Relaxed structures from a DFT study of interstitial H near the interface of amorphous HfO2 on amorphous InGaZnO4

They can include metastable forms and reference structures, such as a clean host or a free molecule. Learned potentials proposed many of the starting structures, and made any amorphous part.

A periodic cell (Ga20HHf40In20O160Zn20, charge -1), relaxed in r2SCAN:
261
Lattice="11 0 0 0 11 0 0 0 26.3517" pbc="T T T"
O 6.134 8.236 0
O 7.882 0.99 0.056
In 1.77 9.269 0.191
O 5.213 0.001 0.425
O 4.294 5.68 0.404
Ga 0.861 4.262 0.732
O 10.292 5.394 0.667
O 3.503 8.262 0.693
In 9.522 2.1 0.932
Zn 5.219 1.976 1.024
O 0.482 7.735 0.996
O 7.504 9.727 1.547
O 7.161 5.393 1.693
O 8.943 7.413 1.692
Zn 6.997 7.503 1.666
In 9.638 9.599 1.834
O 0.752 10.165 1.829
In 1.844 0.978 1.925
In 4.876 9.553 1.864
O 0.722 2.777 1.996
O 1.797 5.299 2.021
Zn 7.259 0.574 2.097
Ga 9.008 5.458 2.088
O 3.629 2.107 2.187
In 3.659 6.538 2.225
O 6.639 2.397 2.338
Ga 0.72 6.769 2.532
O 9.281 0.729 2.596
O 9.22 3.616 2.624
O 5.382 7.721 2.792
O 3.212 10.424 2.826
Zn 2.941 3.713 2.955
Zn 6.206 4.179 2.97
O 2.046 7.792 3.196
O 4.484 4.86 3.435
O 5.822 10.865 3.418
O 10.366 5.971 3.523
Ga 1.665 9.587 3.59
Zn 4.209 0.931 3.737
In 0.084 3.846 3.789
Zn 8.154 2.469 3.908
O 10.241 9.217 3.875
O 1.202 0.548 4.069
O 7.676 6.05 4.496
In 10.175 0.324 4.604
O 1.959 4.013 4.614
In 9.147 7.586 4.628
In 5.777 7.236 4.808
O 7.316 8.687 4.948
Ga 6.829 10.412 4.865
O 6.743 3.345 4.982
O 3.677 6.791 4.995
O 8.153 0.735 5.2
O 10.183 2.621 5.187
O 3.704 1.747 5.391
O 2.066 9.416 5.454
In 3.671 4.767 5.586
Ga 7.289 4.858 5.876
In 2.002 0.629 6.103
Zn 5.387 2.225 6.083
Ga 3.008 7.998 6.164
O 5.966 0.126 6.341
O 5.673 5.636 6.339
O 9.962 7.54 6.538
O 10.955 10.748 6.502
O 4.781 8.489 6.711
Zn 0.425 8.825 6.843
Ga 10.639 3.073 6.934
Ga 7.731 1.025 7.085
O 0.095 4.782 7.436
O 8.356 4.926 7.382
O 1.851 7.465 7.475
Ga 4.875 10.164 7.484
O 0.989 1.934 7.629
O 3.286 4.503 7.625
Ga 9.786 6.107 7.631
O 6.459 2.302 7.69
O 3.136 10.736 7.716
O 9.188 2.203 7.765
Zn 5.579 6.983 7.755
O 8.458 10.622 8.041
Zn 1.755 5.625 8.12
In 10.386 0.436 8.466
O 7.228 7.297 8.707
In 7.801 3.514 8.922
O 0.59 9.58 8.865
O 5.744 10.436 9.064
Zn 2.036 2.299 9.175
Ga 4.211 4.549 9.296
O 4.527 6.464 9.285
In 7.582 9.227 9.274
Ga 2.38 10.02 9.271
Zn 5.51 1.421 9.431
O 10.297 6.694 9.361
O 3.944 2.683 9.574
O 3.657 8.922 9.994
O 6.097 4.502 10.058
Ga 10.911 8.361 10.097
O 2.415 5.419 10.154
O 2.178 0.482 10.322
O 7.178 2.002 10.268
O 10.064 0.973 10.448
O 9.039 3.993 10.587
In 6.355 6.619 10.565
Ga 3.165 7.169 10.55
O 9.287 9.058 10.636
Ga 9.653 5.711 10.796
O 1.356 2.765 10.976
O 1.411 7.94 11.099
O 6.5 8.799 11.119
Ga 4.931 9.879 11.079
In 8.245 0.626 11.346
O 5.122 0.699 11.337
Zn 0.639 0.656 11.556
In 3.423 1.837 11.585
O 8.204 6.446 11.642
Zn 6.74 3.346 11.703
Ga 1.723 4.42 11.662
O 0.007 5.226 11.94
O 4.562 6.773 11.911
O 3.53 3.921 12.15
In 9.839 3.228 12.432
In 8.585 8.46 12.573
O 0.322 10.008 12.597
O 4.208 9.442 12.747
O 7.917 2.176 12.893
Ga 4.485 5.236 12.884
Ga 1.07 8.373 12.973
O 8.156 10.532 13.089
O 10.806 1.609 13.241
O 6.212 4.542 13.18
O 2.716 1.057 13.377
O 10.408 7.519 13.387
Zn 5.494 8.225 13.383
O 2.01 6.733 13.466
O 1.242 3.971 13.605
Zn 7.788 5.809 13.7
O 7.193 7.62 13.822
Zn 10.243 10.769 13.935
O 9.39 4.613 14.011
Hf 0.225 5.742 14.126
Zn 3.331 10.347 14.159
Hf 1.47 2.172 14.457
Hf 7.472 1.019 14.644
O 4.255 5.529 14.719
O 1.879 8.904 14.753
O 5.696 2.307 15.076
O 4.696 8.244 15.236
Hf 2.994 7.148 15.252
Hf 5.692 4.275 15.375
O 9.021 10.944 15.45
O 0.731 0.381 15.553
O 8.48 2.417 15.732
O 7.336 5.284 15.742
O 6.114 10.916 15.714
O 1.65 5.668 15.835
O 2.915 2.658 15.869
O 0.15 2.867 15.929
O 10.201 6.053 15.926
O 3.454 10.741 16.086
Hf 9.193 4.321 16.231
Hf 4.552 1.338 16.538
Hf 10.071 1.237 16.598
O 7.533 8.356 16.694
Hf 5.767 9.128 16.678
Hf 1.334 9.777 16.679
O 2.421 7.873 17.133
O 10.835 8.327 17.054
O 5.387 4.273 17.319
Hf 0.616 6.465 17.423
Hf 1.769 3.387 17.482
O 10.86 4.338 17.689
O 5.101 7.442 17.826
O 10.464 10.648 17.835
Hf 9.018 8.912 17.926
O 8.28 4.639 18.01
O 5.88 1.498 18.075
Hf 6.639 6.083 18.066
O 9.331 2.038 18.313
O 3.488 2.298 18.287
O 2.263 10.277 18.341
O 5.097 9.923 18.533
O 1.05 1.937 18.584
O 2.1 5.19 18.555
O 7.958 10.503 18.559
O 8.069 7.299 18.945
Hf 3.509 8.523 18.982
Hf 5.267 3.25 19.188
O 10.579 6.162 19.227
Hf 9.748 3.854 19.341
Hf 9.604 0.487 19.644
Hf 2.56 0.874 19.65
O 5.746 5.36 19.621
Hf 6.272 0.194 19.735
O 1.619 7.811 19.661
O 9.922 8.915 19.893
O 6.912 2.76 20.227
O 4.618 1.307 20.396
Hf 1.313 5.787 20.365
O 0.464 0.194 20.59
Hf 9.231 6.966 20.602
O 4.197 7.601 20.624
O 2.965 9.946 20.61
O 0.433 4.023 20.689
O 8.713 4.976 20.668
O 9.67 2.255 20.774
O 4.103 3.835 20.758
O 8.047 0.196 20.937
Hf 0.764 9.157 21.014
O 2.274 1.97 21.38
O 5.953 9.855 21.412
Hf 4.539 5.721 21.534
O 0.054 7.035 21.69
Hf 0.377 2.225 21.866
Hf 7.614 3.684 21.884
O 7.911 7.764 21.866
O 2.444 5.954 21.989
O 6.365 5.261 22.153
Hf 4.129 9.214 22.243
Hf 4.146 2.34 22.305
Hf 7.877 9.756 22.385
O 10.041 9.548 22.508
O 2.005 8.683 22.581
O 4.036 0.206 22.824
O 6.188 2.522 22.934
O 4.989 7.361 23.076
O 4.06 4.277 23.18
O 8.534 5.272 23.244
O 8.817 2.706 23.3
O 0.594 0.776 23.431
O 0.476 3.367 23.522
Hf 7.065 6.693 23.481
Hf 1.383 6.975 23.457
O 8.486 0.048 24.017
O 7.145 8.79 24.044
O 3.288 2.093 24.292
Hf 9.767 4.225 24.409
Hf 10.379 10.372 24.365
O 6.108 0.314 24.533
O 10.829 6.068 24.505
O 3.9 9.242 24.514
Hf 7.347 1.948 24.578
O 2.817 6.353 24.692
Hf 4.128 0.213 24.856
O 5.792 5.746 24.855
O 0.555 8.604 24.875
Hf 1.233 1.946 25.012
Hf 3.96 4.29 25.151
Hf 4.492 7.361 25.332
O 8.174 6.699 25.379
O 8.224 3.566 25.656
O 5.523 3.041 25.768
H 7.5 7.253 25.838
Hf 7.215 10.005 25.768
O 10.833 0.662 25.913
O 10.767 3.139 25.933
O 9.276 9.272 25.935
O 2.224 3.645 25.99
Hf 10.1 7.283 25.992
O 2.404 0.363 26.111
Zn 6.735 4.712 26.272

A periodic cell (Ga20HHf40In20O160Zn20, charge -1), relaxed in r2SCAN:
261
Lattice="11 0 0 0 11 0 0 0 26.3517" pbc="T T T"
O 7.921 1.132 0.031
In 1.766 9.283 0.25
O 4.357 5.691 0.395
O 5.269 10.957 0.416
O 3.571 8.308 0.645
Ga 0.819 4.346 0.679
O 10.285 5.56 0.788
Zn 5.282 1.987 1
In 9.631 2.096 0.962
O 0.253 7.915 1.097
O 7.55 9.79 1.497
O 7.185 5.445 1.718
Zn 7.001 7.554 1.826
O 0.769 10.271 1.824
In 1.877 1.037 1.931
O 0.701 2.816 1.927
O 1.819 5.367 1.928
In 4.817 9.641 1.943
In 9.691 9.572 1.86
Zn 7.308 0.608 2.13
O 3.67 2.148 2.15
Ga 9.009 5.503 2.219
In 3.674 6.581 2.197
O 6.647 2.418 2.347
O 8.844 7.494 2.297
Ga 0.7 6.787 2.499
O 9.303 0.731 2.612
O 9.226 3.634 2.642
O 5.344 7.801 2.816
Zn 2.986 3.786 2.865
O 3.181 10.489 2.889
Zn 6.226 4.201 2.971
O 2.052 7.853 3.081
O 4.512 4.914 3.409
O 5.831 10.92 3.427
O 10.469 5.925 3.598
Ga 1.575 9.617 3.606
Zn 4.216 1.011 3.755
In 0.115 3.831 3.79
Zn 8.172 2.508 3.948
O 10.409 9.277 3.918
O 1.199 0.642 4.092
O 2.011 4.009 4.53
O 7.663 6.041 4.526
In 9.152 7.617 4.539
In 10.182 0.366 4.628
In 5.769 7.248 4.828
O 7.316 8.707 4.928
Ga 6.827 10.43 4.875
O 6.731 3.35 5
O 3.651 6.804 4.976
O 8.153 0.747 5.215
O 10.16 2.655 5.196
O 3.705 1.786 5.418
O 2.048 9.431 5.448
In 3.665 4.773 5.57
Ga 7.27 4.866 5.898
In 2.003 0.647 6.111
Zn 5.388 2.241 6.107
Ga 2.987 8.009 6.15
O 5.96 0.131 6.349
O 5.645 5.641 6.347
O 9.931 7.552 6.49
O 10.953 10.766 6.52
O 4.768 8.49 6.7
Zn 0.395 8.831 6.819
Ga 10.615 3.09 6.951
Ga 7.724 1.025 7.103
O 0.082 4.804 7.412
O 8.344 4.928 7.396
O 1.833 7.474 7.462
Ga 4.867 10.162 7.485
O 0.976 1.955 7.629
O 3.27 4.506 7.611
Ga 9.768 6.129 7.602
O 6.45 2.299 7.709
O 3.127 10.732 7.717
O 9.175 2.206 7.78
Zn 5.55 6.987 7.763
Zn 1.743 5.633 8.107
O 8.448 10.623 8.059
In 10.381 0.437 8.476
O 7.202 7.292 8.71
In 7.779 3.518 8.933
O 0.577 9.573 8.867
O 5.731 10.425 9.068
Zn 2.012 2.299 9.183
Ga 4.187 4.545 9.288
O 4.502 6.463 9.287
O 10.269 6.692 9.348
In 7.565 9.218 9.278
Ga 2.367 10.011 9.268
Zn 5.486 1.408 9.44
O 3.923 2.677 9.576
O 3.634 8.917 10.016
O 6.073 4.497 10.055
O 2.402 5.401 10.148
Ga 10.896 8.351 10.092
O 2.154 0.477 10.314
O 7.152 1.999 10.275
O 10.05 0.969 10.457
O 9.031 3.987 10.582
In 6.33 6.608 10.57
Ga 3.146 7.154 10.558
O 9.272 9.044 10.636
Ga 9.638 5.707 10.791
O 1.325 2.755 10.981
O 1.391 7.911 11.099
O 6.484 8.78 11.126
Ga 4.915 9.857 11.104
In 8.224 0.613 11.336
O 5.092 0.68 11.345
Zn 0.625 0.624 11.561
In 3.396 1.827 11.586
O 8.183 6.429 11.648
Zn 6.713 3.326 11.712
Ga 1.704 4.41 11.659
O 10.997 5.221 11.933
O 4.543 6.757 11.916
O 3.497 3.905 12.167
In 9.831 3.2 12.412
In 8.562 8.436 12.567
O 0.306 9.973 12.591
O 4.209 9.416 12.78
O 7.895 2.149 12.89
Ga 4.46 5.222 12.893
Ga 1.05 8.335 12.974
O 8.11 10.504 13.064
O 10.765 1.569 13.237
O 6.186 4.522 13.175
O 2.662 1.02 13.356
O 10.387 7.492 13.386
Zn 5.492 8.217 13.441
O 2.004 6.696 13.466
O 1.197 3.93 13.611
Zn 7.767 5.786 13.704
O 7.195 7.612 13.863
Zn 10.208 10.723 13.918
O 9.381 4.581 13.992
Hf 0.212 5.718 14.122
Zn 3.275 10.315 14.154
Hf 1.424 2.127 14.452
Hf 7.424 0.973 14.623
O 4.248 5.504 14.73
O 1.845 8.854 14.759
O 5.656 2.255 15.064
Hf 2.982 7.121 15.269
O 4.698 8.205 15.303
Hf 5.677 4.234 15.381
O 8.964 10.881 15.418
O 0.679 0.324 15.538
O 8.437 2.363 15.713
O 7.338 5.218 15.707
O 6.085 10.833 15.718
O 1.643 5.642 15.844
O 2.88 2.612 15.85
O 0.101 2.805 15.939
O 10.191 6.018 15.915
O 3.363 10.715 16.068
Hf 9.189 4.266 16.192
Hf 4.516 1.265 16.508
Hf 10.013 1.159 16.565
Hf 5.821 9.041 16.739
Hf 1.304 9.737 16.696
O 7.508 8.066 16.909
O 2.396 7.846 17.144
O 10.797 8.266 17.123
O 5.372 4.271 17.321
Hf 0.594 6.417 17.438
Hf 1.76 3.356 17.464
O 10.884 4.345 17.654
O 10.465 10.604 17.833
O 5.08 7.401 17.888
O 5.844 1.468 18.027
O 8.307 4.611 17.972
Hf 6.736 6.101 18.102
Hf 9.031 8.764 18.115
O 9.326 1.995 18.285
O 3.464 2.274 18.26
O 2.241 10.26 18.346
O 5.096 9.914 18.509
O 1.024 1.978 18.649
O 2.112 5.143 18.556
O 7.952 10.409 18.564
Hf 3.534 8.497 18.984
Hf 5.21 3.22 19.129
O 8.107 7.181 19.168
Hf 9.822 3.797 19.297
O 10.584 6.126 19.313
Hf 9.645 0.443 19.622
Hf 6.296 0.243 19.727
Hf 2.553 0.844 19.657
O 5.828 5.291 19.664
O 1.653 7.773 19.685
O 9.959 8.889 19.976
O 6.842 2.526 20.142
O 4.558 1.272 20.366
Hf 1.375 5.759 20.364
O 0.487 0.168 20.601
O 8.656 4.806 20.564
O 4.254 7.592 20.632
O 2.983 9.924 20.605
O 9.687 2.215 20.735
O 0.428 4.027 20.725
O 4.14 3.827 20.761
O 8.089 0.198 20.918
Hf 9.246 6.734 20.879
Hf 0.788 9.126 21.02
O 2.265 1.979 21.372
O 5.97 9.921 21.416
Hf 4.655 5.712 21.549
Hf 7.531 3.547 21.71
O 0.14 7.022 21.746
O 7.886 7.847 21.847
Hf 0.374 2.215 21.851
O 2.532 5.948 21.978
O 6.494 5.213 22.235
Hf 4.182 9.217 22.225
Hf 4.119 2.329 22.296
Hf 7.902 9.8 22.385
O 2.061 8.693 22.595
O 10.059 9.552 22.567
O 4.017 0.216 22.828
O 6.156 2.46 22.857
O 8.903 5.66 22.923
O 5.065 7.363 23.056
O 8.752 2.842 23.188
O 4.121 4.278 23.18
O 0.608 0.805 23.44
Hf 1.48 6.974 23.431
O 0.438 3.381 23.495
Hf 7.196 6.747 23.516
O 8.514 0.115 24.035
O 7.164 8.858 24.068
O 3.278 2.122 24.292
Hf 9.726 4.363 24.268
Hf 10.408 10.406 24.38
O 4.005 9.243 24.483
O 6.113 0.402 24.553
Hf 7.314 2.07 24.559
O 0.018 6.036 24.571
O 2.906 6.333 24.68
Hf 4.129 0.222 24.848
O 5.842 5.792 24.83
O 0.611 8.622 24.886
Hf 1.21 2.036 24.998
Hf 3.987 4.293 25.146
O 8.305 6.686 25.318
Hf 4.521 7.357 25.273
O 8.148 3.781 25.432
O 5.557 3.049 25.735
Hf 7.284 10.135 25.756
O 10.84 0.771 25.92
O 10.689 3.296 25.883
Hf 10.122 7.285 25.875
H 7.082 7.565 25.93
O 9.308 9.31 25.932
O 2.209 3.701 25.963
O 2.42 0.368 26.101
Zn 6.774 4.869 26.284
O 6.328 8.102 26.332

A periodic cell (Ga20HHf40In20O160Zn20, charge -1), relaxed in r2SCAN:
261
Lattice="11 0 0 0 11 0 0 0 26.3517" pbc="T T T"
O 7.927 1.213 0.004
Zn 6.428 4.75 0.08
O 6.055 8.431 0.088
In 1.773 9.329 0.252
O 5.203 0.084 0.43
O 4.405 5.627 0.422
O 3.461 8.228 0.649
Ga 0.773 4.347 0.689
O 10.266 5.562 0.782
Zn 5.213 2.006 1.023
In 9.632 2.088 0.988
O 0.306 7.898 1.125
O 7.635 9.885 1.466
Zn 6.987 7.497 1.555
O 7.169 5.433 1.709
In 4.879 9.569 1.814
O 0.743 10.273 1.827
In 1.865 1.038 1.937
O 0.666 2.811 1.918
O 1.811 5.353 1.94
In 9.683 9.578 1.888
Zn 7.285 0.655 2.122
O 3.625 2.162 2.179
Ga 8.987 5.523 2.229
In 3.677 6.571 2.207
O 8.798 7.501 2.247
O 6.61 2.444 2.327
Ga 0.722 6.781 2.545
O 9.289 0.793 2.668
O 9.217 3.661 2.656
O 5.383 7.75 2.768
O 3.208 10.443 2.788
Zn 2.976 3.791 2.908
Zn 6.251 4.202 3.042
O 2.06 7.835 3.144
O 4.516 4.904 3.437
O 5.844 10.866 3.391
O 10.452 5.946 3.602
Ga 1.637 9.619 3.598
Zn 4.222 0.933 3.718
In 0.102 3.845 3.795
O 10.378 9.27 3.924
Zn 8.22 2.478 3.96
O 1.226 0.613 4.081
O 7.679 6.005 4.502
In 9.129 7.617 4.53
In 10.201 0.347 4.641
O 1.99 4.028 4.56
In 5.785 7.218 4.77
Ga 6.825 10.409 4.861
O 6.763 3.33 4.995
O 3.673 6.805 4.981
O 7.307 8.684 4.96
O 8.162 0.714 5.225
O 10.173 2.638 5.196
O 3.721 1.75 5.374
O 2.095 9.449 5.443
In 3.674 4.78 5.581
Ga 7.286 4.853 5.897
In 2.025 0.642 6.113
Zn 5.394 2.219 6.084
Ga 3.008 8.014 6.149
O 5.961 0.119 6.338
O 5.666 5.637 6.333
O 9.931 7.543 6.48
O 10.979 10.751 6.524
O 4.773 8.487 6.717
Zn 0.4 8.816 6.817
Ga 10.624 3.082 6.952
Ga 7.725 1.007 7.099
O 0.087 4.797 7.413
O 8.354 4.92 7.396
O 1.833 7.469 7.442
Ga 4.877 10.158 7.488
O 0.987 1.949 7.628
O 3.276 4.503 7.615
Ga 9.774 6.126 7.598
O 6.452 2.288 7.697
Zn 5.568 6.984 7.749
O 3.143 10.745 7.731
O 9.182 2.195 7.776
Zn 1.747 5.632 8.103
O 8.461 10.613 8.059
In 10.389 0.43 8.476
O 7.214 7.285 8.711
In 7.785 3.507 8.927
O 0.588 9.567 8.871
O 5.745 10.425 9.069
Zn 2.016 2.297 9.186
Ga 4.195 4.544 9.29
O 4.512 6.463 9.28
O 10.278 6.688 9.346
In 7.575 9.212 9.279
Ga 2.375 10.014 9.273
Zn 5.489 1.406 9.437
O 3.927 2.677 9.58
O 3.642 8.917 10.017
O 6.079 4.492 10.055
O 2.409 5.401 10.148
Ga 10.905 8.345 10.094
O 2.158 0.477 10.322
O 7.155 1.995 10.272
O 10.053 0.965 10.457
O 9.03 3.983 10.583
In 6.336 6.605 10.565
Ga 3.156 7.154 10.555
O 9.281 9.037 10.64
Ga 9.64 5.703 10.788
O 1.327 2.756 10.983
O 1.399 7.908 11.103
O 6.492 8.777 11.128
Ga 4.924 9.856 11.104
In 8.224 0.61 11.335
O 5.097 0.679 11.346
Zn 0.626 0.621 11.563
In 3.402 1.826 11.589
O 8.187 6.425 11.65
Zn 6.722 3.329 11.709
Ga 1.707 4.412 11.659
O 10.998 5.219 11.934
O 4.55 6.755 11.915
O 3.5 3.905 12.17
In 9.835 3.2 12.412
In 8.563 8.434 12.567
O 0.315 9.973 12.599
O 4.216 9.416 12.781
O 7.898 2.149 12.89
Ga 4.466 5.221 12.892
Ga 1.053 8.333 12.976
O 8.12 10.504 13.069
O 10.769 1.569 13.241
O 6.192 4.522 13.179
O 2.671 1.022 13.363
O 10.39 7.492 13.391
Zn 5.496 8.213 13.44
O 2.005 6.695 13.474
O 1.2 3.931 13.612
Zn 7.774 5.785 13.704
O 7.199 7.61 13.866
Zn 10.205 10.723 13.916
O 9.382 4.579 13.999
Hf 0.213 5.717 14.127
Zn 3.281 10.314 14.156
Hf 1.427 2.128 14.452
Hf 7.43 0.976 14.625
O 4.25 5.504 14.73
O 1.849 8.855 14.764
O 5.662 2.259 15.064
Hf 2.983 7.118 15.273
O 4.698 8.205 15.302
Hf 5.681 4.238 15.38
O 8.97 10.887 15.423
O 0.685 0.328 15.547
O 8.441 2.367 15.719
O 7.34 5.225 15.72
O 6.09 10.837 15.719
O 2.881 2.614 15.851
O 0.106 2.811 15.941
O 1.643 5.639 15.851
O 10.191 6.019 15.922
O 3.375 10.714 16.072
Hf 9.19 4.269 16.202
Hf 4.519 1.271 16.506
Hf 10.02 1.165 16.571
Hf 5.813 9.049 16.739
Hf 1.303 9.734 16.695
O 7.502 8.079 16.91
O 2.394 7.844 17.147
O 10.796 8.268 17.127
O 5.369 4.273 17.319
Hf 0.594 6.417 17.445
Hf 1.757 3.359 17.462
O 10.879 4.345 17.662
O 10.457 10.606 17.843
O 5.075 7.406 17.888
O 5.845 1.471 18.028
O 8.304 4.617 17.988
Hf 6.736 6.11 18.097
Hf 9.029 8.769 18.115
O 9.33 2.01 18.29
O 3.465 2.28 18.258
O 2.24 10.257 18.345
O 5.095 9.918 18.518
O 1.027 1.968 18.639
O 2.108 5.146 18.559
O 7.952 10.416 18.573
Hf 3.528 8.499 18.985
Hf 5.21 3.225 19.125
O 8.109 7.181 19.16
Hf 9.812 3.82 19.312
O 10.579 6.117 19.323
Hf 9.632 0.461 19.62
Hf 2.555 0.846 19.647
Hf 6.29 0.244 19.731
O 5.831 5.298 19.662
O 1.649 7.773 19.689
O 9.958 8.857 19.979
O 6.843 2.529 20.143
O 4.558 1.281 20.363
Hf 1.373 5.759 20.371
O 0.468 0.171 20.603
O 8.666 4.822 20.612
O 4.253 7.603 20.63
O 2.974 9.934 20.609
O 9.668 2.23 20.748
O 0.437 4.018 20.721
O 4.134 3.839 20.75
O 8.089 0.193 20.925
Hf 9.246 6.765 20.888
Hf 0.778 9.125 21.028
O 2.264 1.976 21.358
O 5.963 9.937 21.432
Hf 4.659 5.725 21.534
Hf 7.519 3.539 21.717
Hf 0.374 2.201 21.837
O 0.148 7.011 21.758
O 7.853 7.856 21.827
O 2.54 5.951 21.98
O 6.491 5.222 22.239
Hf 4.168 9.241 22.23
Hf 4.11 2.343 22.288
Hf 7.893 9.802 22.39
O 2.061 8.694 22.598
O 10.068 9.526 22.556
O 4.019 0.245 22.828
O 6.135 2.476 22.86
O 8.902 5.721 22.981
O 5.059 7.394 23.051
O 8.723 2.843 23.223
O 4.12 4.3 23.165
O 0.594 0.803 23.435
Hf 1.51 6.971 23.442
O 0.437 3.374 23.478
Hf 7.164 6.761 23.516
O 8.515 0.068 24.024
O 7.186 8.801 24.091
Hf 9.747 4.356 24.242
O 3.251 2.154 24.285
Hf 10.392 10.396 24.369
O 3.981 9.284 24.487
O 6.127 0.413 24.558
Hf 7.264 2.142 24.611
O 0.044 6.037 24.586
O 2.937 6.329 24.704
Hf 4.131 0.266 24.854
O 5.877 5.878 24.869
O 0.644 8.623 24.897
Hf 1.181 2.02 25.001
Hf 3.878 4.346 25.111
Hf 4.581 7.439 25.302
O 8.066 3.973 25.388
O 8.329 6.659 25.43
O 5.495 3.073 25.724
H 8.209 5.726 25.704
Hf 7.266 10.093 25.756
O 10.823 0.748 25.92
O 10.633 3.283 25.87
O 2.141 3.718 25.944
Hf 10.223 7.333 25.912
O 9.317 9.254 25.897
O 2.397 0.4 26.087
